Relaxed crystal structures

Ga4SbAs3 (P-43m), relaxed in r2SCAN+rVV10:
{"group": "P-43m", "cell": {"a": 5.767}, "sites": [["Ga", "4e", 0.2583, 0.2583, 0.2583], ["Sb", "1a", 0, 0, 0], ["As", "3c", 0, 0.5, 0.5]]}

Ca5Sb2Te2 (Cmce), relaxed in r2SCAN+rVV10:
{"group": "Cmce", "cell": {"a": 15.431, "b": 8.493, "c": 8.537}, "sites": [["Ca", "4a", 0, 0, 0], ["Ca", "16g", 0.1279, 0.1531, 0.3509], ["Sb", "8f", 0, 0.1543, 0.6549], ["Te", "8d", 0.2038, 0, 0]]}

Ca4Sb2Te (I-42d), relaxed in r2SCAN+rVV10:
{"group": "I-42d", "cell": {"a": 9.446, "c": 9.441}, "sites": [["Ca", "16e", 0.9247, 0.1745, 0.3075], ["Sb", "8d", 0.6315, 0.25, 0.125], ["Te", "4a", 0, 0, 0]]}

Ge2Sb2Se5 (P-3m1), relaxed in r2SCAN+rVV10:
{"group": "P-3m1", "cell": {"a": 4, "c": 16.183}, "sites": [["Ge", "2d", "1/3", "2/3", 0.0999], ["Sb", "2c", 0, 0, 0.3159], ["Se", "1a", 0, 0, 0], ["Se", "2d", "1/3", "2/3", 0.4117], ["Se", "2d", "1/3", "2/3", 0.8026]]}

Ag3SbS3 (P21/c), relaxed in r2SCAN+rVV10:
{"group": "P2_1/c", "cell": {"a": 6.766, "b": 15.888, "c": 6.214, "beta": 116.07}, "sites": [["Ag", "4e", 0.0195, 0.2415, 0.3036], ["Ag", "4e", 0.0887, 0.5993, 0.533], ["Ag", "4e", 0.4234, 0.19, 0.2123], ["Sb", "4e", 0.3025, 0.049, 0.6818], ["S", "4e", 0.0427, 0.6345, 0.9487], ["S", "4e", 0.2824, 0.0536, 0.2726], ["S", "4e", 0.4504, 0.6676, 0.6276]]}

Ag3SbS3 (R3c), relaxed in r2SCAN+rVV10:
{"group": "R3c", "cell": {"a": 10.847, "c": 9.049}, "sites": [["Ag", "18b", 0.2474, 0.2884, 0.21], ["Sb", "6a", 0, 0, 0.0168], ["S", "18b", 0.2255, 0.1009, 0.3754]]}

RbSbS3 (P21), relaxed in r2SCAN+rVV10:
{"group": "P2_1", "cell": {"a": 4.772, "b": 7.673, "c": 8.113, "beta": 98.58}, "sites": [["Rb", "2a", 0.0485, 0, 0.1873], ["Sb", "2a", 0.2725, 0.0273, 0.7511], ["S", "2a", 0.1069, 0.3627, 0.4378], ["S", "2a", 0.4036, 0.5587, 0.4686], ["S", "2a", 0.4914, 0.8069, 0.9207]]}
